Relaxed surfaces of GeAs2S6 (R3)

Miller indices refer to the conventional cell with roughly a = 6.0 Å, c = 19.3 Å. A slab's termination, or an adsorbate's site, needn't be the most stable one. Unless it was free, the lattice is the bulk crystal's, which may come from another functional.

A (10-17) slab (20 As, 10 Ge and 60 S atoms), relaxed in r2SCAN+rVV10 with the first 34 atoms held:
90
Lattice="12.1349 0 0 -3.0337 13.8364 0 0 0 26.0763" pbc="T T F"
S 2.12 11.697 10.851
S 8.187 11.697 10.851
S 1.22 5.397 11.078
S 7.288 5.397 11.078
S -1.235 13.056 11.562
S 4.833 13.056 11.562
S 3.922 6.817 11.821
S 9.99 6.817 11.821
S 5.182 0.622 12.296
S 11.25 0.622 12.296
Ge 3.034 4.657 12.538
Ge 9.101 4.657 12.538
As 0 2.537 12.814
As 6.067 2.537 12.814
S 0.925 8.69 12.8
S 6.992 8.69 12.8
As 3.034 8.303 13.126
As 9.101 8.303 13.126
S 2.12 2.517 13.287
S 8.187 2.517 13.287
S -1.813 10.053 13.513
S 4.254 10.053 13.513
S 4.833 3.875 13.997
S 10.9 3.875 13.997
S 0.888 11.473 14.256
S 6.956 11.473 14.256
S 2.149 5.278 14.731
S 8.216 5.278 14.731
Ge 0 9.314 14.973
Ge 6.067 9.314 14.973
As 3.034 7.193 15.249
As 9.101 7.193 15.249
S -2.109 13.346 15.235
S 3.959 13.346 15.235
S 1.566 7.35 5.732
S 6.729 11.533 6.767
S 7.845 5.725 7.371
As 2.726 7.314 7.414
Ge 6.215 9.336 7.618
S 4.555 6.465 7.713
As 9.08 7.205 7.978
Ge -0.068 9.151 7.982
As 0.057 12.71 8.049
S -2.095 13.157 7.995
S 3.883 13.244 7.952
S -0.977 6.9 8.236
As 6.013 12.906 8.27
S 8.559 9.222 8.362
S 10.274 0.796 8.689
S 4.084 0.712 8.833
S 1.92 8.445 9.061
S 0.889 2.186 9.38
S 6.925 2.181 9.379
S 5.281 9.779 9.757
Ge 0.038 0 10.084
Ge 5.981 0.007 10.077
S -0.834 9.747 10.2
As -0.003 11.749 10.307
S 3.95 4.034 10.395
S 10.016 4.035 10.387
As 6.07 11.725 10.365
As -0.001 3.648 10.692
As 6.066 3.648 10.691
As 0.041 12.993 15.523
S 5.162 7.07 15.634
S 4.164 0.986 15.745
As 6.049 12.797 15.724
S 10.354 0.694 15.834
S -0.925 7.236 15.818
S 7.869 8.489 16.441
S 1.807 8.51 16.46
Ge 6.145 0.449 17.142
S 5.185 9.861 17.087
As -0.347 3.054 17.179
S 6.123 2.729 17.336
S -0.615 10.043 17.33
S 9.751 4.093 17.374
Ge 9.035 13.577 17.362
As 0.156 12.031 17.728
S 2.7 4.252 17.893
As 5.924 11.736 17.929
S 8.182 11.649 18.127
S 0.755 4.769 18.323
S 3.876 5.712 18.264
S 2.185 12.566 18.461
S 7.812 0.456 18.83
S 11.71 1.535 18.79
S -1.178 13.351 18.787
As 7.152 2.546 19.327
S 9.032 3.897 19.255

A (10-17) slab (20 As, 10 Ge and 60 S atoms), relaxed in r2SCAN+rVV10 with the first 34 atoms held:
90
Lattice="12.1349 0 0 -3.0337 13.8364 0 0 0 26.0763" pbc="T T F"
S 2.12 11.697 10.851
S 8.187 11.697 10.851
S 1.22 5.397 11.078
S 7.288 5.397 11.078
S -1.235 13.056 11.562
S 4.833 13.056 11.562
S 3.922 6.817 11.821
S 9.99 6.817 11.821
S 5.182 0.622 12.296
S 11.25 0.622 12.296
Ge 3.034 4.657 12.538
Ge 9.101 4.657 12.538
As 0 2.537 12.814
As 6.067 2.537 12.814
S 0.925 8.69 12.8
S 6.992 8.69 12.8
As 3.034 8.303 13.126
As 9.101 8.303 13.126
S 2.12 2.517 13.287
S 8.187 2.517 13.287
S -1.813 10.053 13.513
S 4.254 10.053 13.513
S 4.833 3.875 13.997
S 10.9 3.875 13.997
S 0.888 11.473 14.256
S 6.956 11.473 14.256
S 2.149 5.278 14.731
S 8.216 5.278 14.731
Ge 0 9.314 14.973
Ge 6.067 9.314 14.973
As 3.034 7.193 15.249
As 9.101 7.193 15.249
S -2.109 13.346 15.235
S 3.959 13.346 15.235
S 1.589 7.316 5.766
S 6.729 11.527 6.769
S 7.859 5.721 7.373
As 2.749 7.316 7.449
Ge 6.227 9.335 7.631
S 4.604 6.516 7.742
As 9.09 7.201 7.987
Ge -0.054 9.144 7.999
S -2.096 13.156 7.995
S 3.882 13.241 7.951
As 0.056 12.714 8.05
S -0.966 6.895 8.239
As 6.011 12.905 8.269
S 8.566 9.215 8.385
S 10.274 0.794 8.684
S 4.079 0.715 8.838
S 1.924 8.437 9.091
S 0.887 2.186 9.379
S 6.926 2.181 9.378
S 5.284 9.776 9.761
Ge 0.038 0.003 10.086
Ge 5.982 0.01 10.078
S -0.837 9.75 10.2
As -0.002 11.752 10.308
S 3.95 4.033 10.392
S 10.016 4.034 10.386
As 6.071 11.726 10.366
As -0.002 3.649 10.693
As 6.065 3.649 10.69
As 0.04 12.993 15.522
S 5.162 7.073 15.631
S 4.165 0.985 15.74
As 6.05 12.798 15.723
S 10.355 0.694 15.831
S -0.925 7.235 15.816
S 7.871 8.491 16.44
S 1.806 8.514 16.455
Ge 6.145 0.447 17.145
S 5.185 9.862 17.086
As -0.361 3.058 17.188
S -0.617 10.044 17.328
S 6.102 2.721 17.363
S 9.729 4.081 17.382
Ge 9.035 13.577 17.363
As 0.155 12.031 17.727
As 5.926 11.735 17.928
S 2.684 4.22 17.969
S 8.184 11.644 18.121
S 0.731 4.768 18.335
S 3.855 5.7 18.289
S 2.186 12.563 18.46
S 7.815 0.449 18.83
S 11.706 1.528 18.793
S -1.177 13.351 18.786
As 7.144 2.532 19.347
S 9.017 3.889 19.268

A (10-17) slab (10 As, 5 Ge and 30 S atoms), relaxed in r2SCAN+rVV10 with the first 15 atoms held:
45
Lattice="6.0675 0 0 -3.0337 13.8364 0 0 0 25.8177" pbc="T T F"
S 2.12 11.697 10.851
S 1.22 5.397 11.078
S -1.235 13.056 11.562
S 3.922 6.817 11.821
S 5.182 0.622 12.296
Ge 3.034 4.657 12.538
As 0 2.537 12.814
S 0.925 8.69 12.8
As 3.034 8.303 13.126
S 2.12 2.517 13.287
S -1.813 10.053 13.513
S 4.833 3.875 13.997
S 0.888 11.473 14.256
S 2.149 5.278 14.731
Ge 0 9.314 14.973
S 1.564 5.81 6.807
S 0.763 11.437 6.849
Ge 0.041 9.159 7.731
As 2.833 6.921 7.945
S -2.136 13.214 7.945
As -0.011 12.833 8.246
S -1.235 6.518 8.253
S 4.202 0.772 8.712
S 2.204 8.811 8.748
S 0.873 2.177 9.377
S -0.873 9.789 9.887
Ge 3.017 13.83 10.061
S 3.931 3.98 10.425
As -0.004 11.706 10.362
As -0.004 3.642 10.691
S -2.11 13.418 15.142
As 3.021 7.194 15.25
As 0 12.945 15.557
S -0.946 7.215 15.802
S 4.155 0.936 15.928
S 1.791 8.539 16.437
Ge 5.971 0.062 17.146
S -0.842 9.954 17.223
S 3.605 4.006 17.574
As -0.048 11.896 17.721
As -0.468 3.881 17.9
S 0.707 1.98 18.051
S 2.09 12.118 18.322
S 0.832 5.348 18.449
S -1.286 13.173 18.886

A (0001) slab (4 As, 2 Ge and 12 S atoms), relaxed in r2SCAN+rVV10 with the first 8 atoms held:
18
Lattice="6.0675 0 0 -3.0337 5.2546 0 0 0 23.6045" pbc="T T F"
As 3.034 1.752 9.774
S 4.254 0.021 10.242
S 0.925 1.56 10.242
S 3.922 3.674 10.242
S -0.885 1.937 13.363
S 1.799 3.52 13.363
S -0.914 5.053 13.363
As 0 0 13.791
S 1.801 0.027 6.94
S 5.144 1.546 6.94
S 2.157 3.682 6.94
As 3.034 1.752 7.388
Ge 0 0 8.597
Ge 0 3.503 15.025
As 0 0 16.179
S 0.88 1.922 16.655
S -1.809 3.531 16.655
S 0.929 5.055 16.655

A (2-1-13) slab (16 As, 8 Ge and 48 S atoms), relaxed in r2SCAN+rVV10 with the first 22 atoms held:
72
Lattice="7.307 0 0 -2.2687 20.4056 0 0 0 24.9907" pbc="T T F"
As 4.386 2.525 11.532
As -0.402 12.728 11.532
S 1.812 4.948 11.623
S 4.331 15.151 11.623
S 1.077 1.348 11.939
S 2.837 8.528 11.913
S 3.596 11.551 11.939
S -1.951 18.731 11.913
Ge 5.041 9.58 12.031
Ge 0.253 19.783 12.031
S 4.705 0.467 12.134
S -0.082 10.669 12.134
S -0.82 7.617 12.167
S 1.699 17.819 12.167
S 5.719 3.979 12.435
S 0.931 14.181 12.435
As 2.284 3.044 12.556
As 4.803 13.247 12.556
As -0.402 7.316 14.274
As 2.118 17.518 14.274
S 4.331 9.738 14.366
S -0.457 19.941 14.366
As 1.279 3.617 6.758
S 3.087 4.736 6.971
As -0.345 18.325 8.526
As 4.474 7.941 8.596
S 5.14 13.486 8.645
S 0.67 3.589 8.777
S 1.562 10.251 8.91
S 6.408 0.236 8.952
S 3.701 17.069 9.04
S 1.164 6.736 9.218
S -0.296 12.97 9.247
S 4.062 2.873 9.423
Ge 2.722 4.908 9.402
S -0.023 16.292 9.55
Ge 5.211 15.544 9.574
S 5.641 9.42 9.706
As 4.92 18.907 9.744
S 0.915 19.627 9.721
S 4.733 6.071 9.758
As 2.332 8.521 9.758
S -1.186 16.282 14.544
S 5.379 13.273 14.617
S 2.839 3.115 14.655
S 3.607 6.035 14.731
S 6.401 2.069 14.835
Ge 5.156 4.037 14.79
Ge 0.339 14.312 14.819
S 0.003 5.27 14.869
S 1.015 8.907 14.859
S 2.499 15.473 14.869
S 1.727 12.376 15.033
S 3.527 18.998 15.071
As 4.725 7.79 15.248
As -0.084 17.993 15.202
As 5.091 1.535 16.537
Ge 0.483 9.526 16.985
S 4.835 3.714 17.108
S -0.37 14.53 17.072
S -1.077 11.091 17.185
As 2.206 12.36 17.2
Ge 3.382 18.84 17.419
S 5.016 7.969 17.522
S 0.013 17.952 17.465
S 2.462 10.145 17.748
S -0.321 7.594 17.848
S 6.573 0.422 17.907
S 3.782 13.493 17.863
S 1.23 19.484 17.955
S 4.063 17.046 18.22
As 0.034 12.763 18.296

A (10-14) slab (6 As, 3 Ge and 18 S atoms), relaxed in r2SCAN+rVV10 with the first 9 atoms held:
27
Lattice="6.0675 0 0 0 9.4977 0 0 0 23.7677" pbc="T T F"
S 5.182 3.53 10.498
S 1.22 8.458 10.545
As 0 5.248 11.489
S 3.922 0.142 11.627
Ge 3.034 7.369 11.766
S 2.12 5.108 11.941
S 4.833 6.239 12.976
S 0.925 1.702 13.054
As 3.034 1.244 13.27
S 2.508 9.119 6.941
As 3.228 1.564 7.083
S 5.836 4.59 7.173
S 0.983 6.056 7.881
S 5.269 1.064 8.147
Ge 0.288 2.896 8.609
S 2.352 2.608 9.146
S 3.927 7.428 9.491
As 6.026 6.923 9.71
S 2.185 7.394 14.106
S 4.173 2.866 14.154
Ge 6.01 1.7 15.132
As 2.981 9.146 15.09
S 5.092 9.182 15.797
S 0.707 3.524 16.243
S 3.717 5.494 16.549
S 1.735 0.57 16.559
As 5.741 5.478 16.685

A (10-11) slab (12 As, 6 Ge and 36 S atoms), relaxed in r2SCAN+rVV10 with the first 20 atoms held:
54
Lattice="7.307 0 0 -2.2687 11.0396 0 0 0 29.1067" pbc="T T F"
S 3.968 3.882 12.019
S -0.82 9.402 12.019
S 6.599 1.296 12.872
S 1.812 6.816 12.872
As 4.386 4.668 13.997
As -0.402 10.187 13.997
S 3.2 0.858 14.058
S 5.719 6.378 14.058
As 7.072 0.107 14.628
As 2.284 5.627 14.628
S 1.077 3.848 14.935
S 3.596 9.368 14.935
S 4.705 3.18 15.542
S -0.082 8.7 15.542
Ge 2.522 2.184 15.994
Ge 5.041 7.704 15.994
S 0.318 1.212 16.414
S 2.837 6.732 16.414
S 3.968 0.547 17.088
S -0.82 6.067 17.088
S 2.702 0.712 7.261
S -0.589 4.537 7.594
S 2.073 10.777 7.732
As 4.4 7.958 8.632
As 2.179 2.315 8.986
S 3.453 4.092 8.997
S -1.611 9.703 9.012
As -0.062 3.443 9.236
As 2.315 9.037 9.472
S 1.082 7.271 9.826
S 6.006 1.743 9.865
S 4.608 6.747 10.507
S 2.249 1.062 10.736
Ge 2.605 5.557 10.784
Ge 0.033 0.016 10.865
S 0.519 4.465 11.126
S 2.886 10.07 11.296
S 4.326 9.038 17.949
S 1.794 3.461 18.034
S 5.774 3.04 18.761
As -0.377 6.973 19.008
As 4.414 1.298 19.062
S 1.064 8.55 19.273
As 2.248 2.182 19.704
As 4.804 7.874 19.696
S 3.603 5.968 19.808
S 1.078 0.422 20.129
Ge 5.231 4.52 20.349
S 2.623 10.946 20.583
S -0.093 5.494 20.679
Ge 0.314 9.867 21.207
S 2.492 3.438 21.627
S 5.167 8.757 21.568
S 4.471 3.329 22.1

A (11-20) slab (8 As, 4 Ge and 24 S atoms), relaxed in r2SCAN+rVV10 with the first 15 atoms held:
36
Lattice="7.307 0 0 2.2687 9.2227 0 0 0 25.9984" pbc="T T F"
S 8.133 8.416 10.858
S 4.08 2.459 11.178
S 2.586 5.194 11.207
Ge 4.79 4.613 12.093
As 2.034 7.099 12.093
As 4.136 8.247 12.093
S 6.974 4.028 13.017
S 5.468 6.785 12.981
S 1.449 0.767 13.313
S 3.345 3.804 13.892
S 5.105 0.582 14.241
S 8.868 7.07 14.212
Ge 0.002 0.001 15.126
As 4.553 2.487 15.126
As 6.655 3.636 15.126
S 6.787 4.844 6.882
S 1.789 2.395 7.76
S 3.244 3.819 7.766
S 5.073 0.758 8.213
Ge 2.511 9.032 8.473
As 6.572 4.192 8.806
As 4.692 2.649 9.066
S 8.444 7.278 9.132
S 0.823 2.654 9.529
S 4.476 8.832 10.037
S 6.132 5.596 10.4
S 0.707 2.248 16.05
S 6.122 5.518 16.122
S 4.378 8.574 16.262
S 2.176 5.421 16.949
S 8.136 8.596 16.948
S 4.187 2.651 17.331
Ge 4.284 4.949 17.359
As 9.058 7.212 18.334
As 4.023 8.224 18.414
S 4.918 6.207 19.081

A (11-20) slab (24 As, 12 Ge and 72 S atoms), relaxed in r2SCAN+rVV10 with the first 42 atoms held:
108
Lattice="9.4977 0 0 4.2614 21.2863 0 0 0 26.3305" pbc="T T F"
S 1.617 3.721 11.178
S 3.916 5.825 11.207
S 9.369 10.816 11.178
S 11.668 12.92 11.207
S 7.624 17.911 11.178
S 9.923 20.015 11.207
Ge 3.878 3.546 12.093
As 7.251 5.049 12.093
As 5.634 6.816 12.093
Ge 2.133 10.641 12.093
As 5.505 12.145 12.093
As 3.888 13.912 12.093
Ge 9.885 17.737 12.093
As 13.258 19.24 12.093
As 11.64 21.007 12.093
S 3.832 1.285 13.017
S 6.149 3.406 12.981
S 2.087 8.381 13.017
S 4.404 10.501 12.981
S 9.839 15.476 13.017
S 12.156 17.597 12.981
S 8.843 5.872 13.313
S 7.098 12.967 13.313
S 5.353 20.063 13.313
S 2.748 4.756 13.892
S 10.5 11.851 13.892
S 8.755 18.947 13.892
S 7.239 0.173 14.212
S 9.537 2.277 14.241
S 5.493 7.268 14.212
S 7.792 9.372 14.241
S 3.748 14.364 14.212
S 6.046 16.468 14.241
Ge 0.002 -0.002 15.126
As 3.375 1.501 15.126
As 1.757 3.268 15.126
Ge 7.754 7.093 15.126
As 11.127 8.597 15.126
As 9.51 10.364 15.126
Ge 6.009 14.189 15.126
As 9.381 15.692 15.126
As 7.764 17.459 15.126
S 4.372 1.64 6.812
S 10.135 15.458 6.956
S 10.534 6.151 7.731
S 8.534 19.101 7.679
S 2.724 5.02 7.809
S 9.993 12.296 7.805
S 6.806 20.187 7.854
S 9.652 2.585 8.04
S 7.899 9.627 8.024
S 6.188 16.528 8.051
Ge 7.392 6.173 8.304
S 5.451 7.471 8.606
As 2.048 9.034 8.605
Ge 13.572 21.169 8.675
S 7.052 0.56 8.801
As 3.774 1.806 8.763
S 5.222 12.871 8.762
As 9.595 15.707 8.908
As 1.863 3.302 9.049
As 9.717 10.634 8.988
As 7.925 17.456 9.07
S 10.502 7.23 9.486
S 7.131 8.263 9.474
Ge 6.218 14.771 9.451
S 7.007 21.195 9.602
S 6.32 11.68 9.992
S 4.276 18.99 10.035
S 7.931 4.663 10.056
S 8.288 14.27 10.12
S 5.098 2.477 10.336
S 3.287 9.711 10.264
S 11.028 16.562 10.297
S 8.174 1.215 10.364
S 4.853 15.62 11.035
S 10.115 6.938 16.041
S 8.369 14 15.994
S 6.584 21.144 16.029
S 3.351 9.535 16.117
S 11.201 16.574 16.051
S 4.231 19.051 16.132
S 5.066 2.364 16.198
S 5.913 11.968 16.22
S 7.669 4.882 16.272
S 8.464 1.177 16.955
S 4.034 6.228 17.029
S 6.836 8.317 16.983
S 11.848 13.331 16.952
S 5.09 15.406 16.968
S 10.23 20.066 17.193
S 9.61 10.758 17.336
S 7.36 18.236 17.282
S 1.835 3.629 17.351
Ge 4.096 4.071 17.409
Ge 2.373 11.169 17.364
Ge 10.547 17.94 17.751
As 3.991 14.143 18.347
As 4.005 19.397 18.301
As 7.245 5.127 18.423
As 5.71 7.084 18.362
As 5.516 12.185 18.385
S 8.577 17.054 18.405
As 11.795 21.187 18.453
S 5.532 3.731 19.082
S 3.766 10.85 19.074
S 12.239 17.696 19.151
S 5.717 19.582 19.448
